Relaxed structures from a DFT study of V on Ru's site at the coherent twin boundary on (111) in Ru (Fm-3m)

They can include metastable forms and reference structures, such as a clean host or a free molecule. Learned potentials proposed many of the starting structures, and made any amorphous part.

A guest at one site (Ru191V), relaxed in r2SCAN:
192
Lattice="8.0305 -4.6364 0 0 9.2729 0 0 0 34.8831" pbc="T T T"
Ru 4.015 -2.318 0.041
Ru 6.695 -2.323 0.041
V 0 0 0.041
Ru 2.671 0 0.041
Ru 5.354 0 0.041
Ru 1.336 2.313 0.041
Ru 4.015 2.318 0.041
Ru 6.695 2.323 0.041
Ru 0 4.636 0.041
Ru 2.677 4.636 0.041
Ru 5.359 4.636 0.041
Ru 1.336 6.96 0.041
Ru 5.362 -3.096 2.226
Ru 1.334 -0.77 2.227
Ru 4.014 -0.774 2.232
Ru 6.694 -0.773 2.232
Ru 0 1.541 2.227
Ru 2.669 1.541 2.226
Ru 5.353 1.547 2.232
Ru 1.337 3.864 2.232
Ru 4.016 3.862 2.232
Ru 6.696 3.866 2.227
Ru 0 6.191 2.226
Ru 2.678 6.184 2.232
Ru 6.696 -3.866 4.401
Ru 2.678 -1.546 4.396
Ru 5.352 -1.544 4.399
Ru 1.334 0.77 4.401
Ru 4.017 0.773 4.399
Ru 6.692 0.771 4.399
Ru 0 3.092 4.396
Ru 2.678 3.092 4.399
Ru 5.353 3.09 4.396
Ru 1.339 5.408 4.399
Ru 4.014 5.41 4.399
Ru 0 7.732 4.401
Ru 4.012 -2.316 6.619
Ru 6.691 -2.318 6.625
Ru 0 0 6.626
Ru 2.677 0.001 6.625
Ru 5.354 0 6.62
Ru 1.339 2.318 6.625
Ru 4.018 2.32 6.619
Ru 6.693 2.317 6.625
Ru 0 4.633 6.619
Ru 2.677 4.636 6.62
Ru 5.353 4.637 6.625
Ru 1.338 6.954 6.625
Ru 5.353 -3.091 8.762
Ru 1.339 -0.773 8.763
Ru 4.016 -0.773 8.76
Ru 6.692 -0.772 8.76
Ru 0 1.546 8.763
Ru 2.677 1.546 8.762
Ru 5.353 1.545 8.76
Ru 1.339 3.864 8.76
Ru 4.015 3.864 8.76
Ru 6.692 3.864 8.763
Ru 0 6.182 8.762
Ru 2.677 6.181 8.76
Ru 4.015 -2.318 10.899
Ru 6.692 -2.318 10.899
Ru 0 0 10.9
Ru 2.677 0 10.899
Ru 5.354 0 10.898
Ru 1.339 2.318 10.899
Ru 4.016 2.318 10.899
Ru 6.692 2.318 10.899
Ru 0 4.636 10.899
Ru 2.677 4.636 10.898
Ru 5.354 4.637 10.899
Ru 1.338 6.954 10.899
Ru 6.692 -3.864 13.125
Ru 2.677 -1.545 13.126
Ru 5.353 -1.545 13.125
Ru 1.338 0.773 13.125
Ru 4.016 0.773 13.125
Ru 6.692 0.772 13.125
Ru 0 3.091 13.126
Ru 2.677 3.091 13.125
Ru 5.354 3.091 13.126
Ru 1.338 5.409 13.125
Ru 4.015 5.41 13.125
Ru 0 7.728 13.125
Ru 5.354 -3.091 15.291
Ru 1.338 -0.773 15.291
Ru 4.015 -0.773 15.291
Ru 6.692 -0.773 15.291
Ru 0 1.546 15.291
Ru 2.677 1.546 15.291
Ru 5.354 1.546 15.291
Ru 1.338 3.864 15.291
Ru 4.015 3.864 15.291
Ru 6.692 3.864 15.291
Ru 0 6.182 15.291
Ru 2.677 6.182 15.291
Ru 4.015 -2.318 17.482
Ru 6.692 -2.318 17.482
Ru 0 0 17.482
Ru 2.677 0 17.482
Ru 5.354 0 17.482
Ru 1.338 2.318 17.482
Ru 4.015 2.318 17.482
Ru 6.692 2.318 17.482
Ru 0 4.636 17.482
Ru 2.677 4.636 17.482
Ru 5.354 4.636 17.482
Ru 1.338 6.955 17.482
Ru 6.692 -3.864 19.673
Ru 2.677 -1.546 19.674
Ru 5.354 -1.546 19.674
Ru 1.338 0.773 19.673
Ru 4.015 0.773 19.674
Ru 6.692 0.773 19.674
Ru 0 3.091 19.674
Ru 2.677 3.091 19.674
Ru 5.354 3.091 19.674
Ru 1.338 5.409 19.674
Ru 4.015 5.409 19.674
Ru 0 7.727 19.673
Ru 5.354 -3.091 21.839
Ru 1.338 -0.773 21.84
Ru 4.016 -0.773 21.84
Ru 6.692 -0.772 21.84
Ru 0 1.545 21.84
Ru 2.677 1.545 21.839
Ru 5.353 1.545 21.84
Ru 1.338 3.864 21.84
Ru 4.015 3.863 21.84
Ru 6.692 3.864 21.84
Ru 0 6.182 21.839
Ru 2.677 6.182 21.84
Ru 4.016 -2.318 24.066
Ru 6.692 -2.318 24.066
Ru 0 0 24.065
Ru 2.677 0 24.066
Ru 5.354 0 24.066
Ru 1.338 2.318 24.066
Ru 4.015 2.318 24.066
Ru 6.692 2.318 24.066
Ru 0 4.637 24.066
Ru 2.677 4.636 24.066
Ru 5.354 4.636 24.066
Ru 1.339 6.955 24.066
Ru 6.692 -3.864 26.202
Ru 2.677 -1.546 26.203
Ru 5.353 -1.545 26.205
Ru 1.339 0.773 26.202
Ru 4.016 0.773 26.205
Ru 6.692 0.772 26.205
Ru 0 3.091 26.203
Ru 2.677 3.091 26.205
Ru 5.353 3.091 26.203
Ru 1.339 5.409 26.205
Ru 4.015 5.409 26.205
Ru 0 7.727 26.202
Ru 4.018 -2.32 28.346
Ru 6.693 -2.317 28.34
Ru 0 0 28.339
Ru 2.677 -0.001 28.34
Ru 5.354 0 28.345
Ru 1.338 2.319 28.34
Ru 4.012 2.316 28.346
Ru 6.691 2.318 28.34
Ru 0 4.64 28.346
Ru 2.677 4.636 28.345
Ru 5.353 4.636 28.34
Ru 1.339 6.955 28.34
Ru 5.353 -3.09 30.569
Ru 1.334 -0.77 30.564
Ru 4.017 -0.773 30.566
Ru 6.692 -0.771 30.566
Ru 0 1.541 30.564
Ru 2.678 1.546 30.569
Ru 5.352 1.544 30.566
Ru 1.339 3.865 30.566
Ru 4.014 3.863 30.566
Ru 6.696 3.866 30.564
Ru 0 6.181 30.569
Ru 2.678 6.181 30.566
Ru 6.696 -3.866 32.738
Ru 2.669 -1.541 32.739
Ru 5.353 -1.547 32.732
Ru 1.334 0.77 32.738
Ru 4.014 0.774 32.732
Ru 6.694 0.773 32.732
Ru 0 3.081 32.739
Ru 2.678 3.089 32.732
Ru 5.362 3.096 32.739
Ru 1.337 5.409 32.732
Ru 4.016 5.411 32.732
Ru 0 7.732 32.738
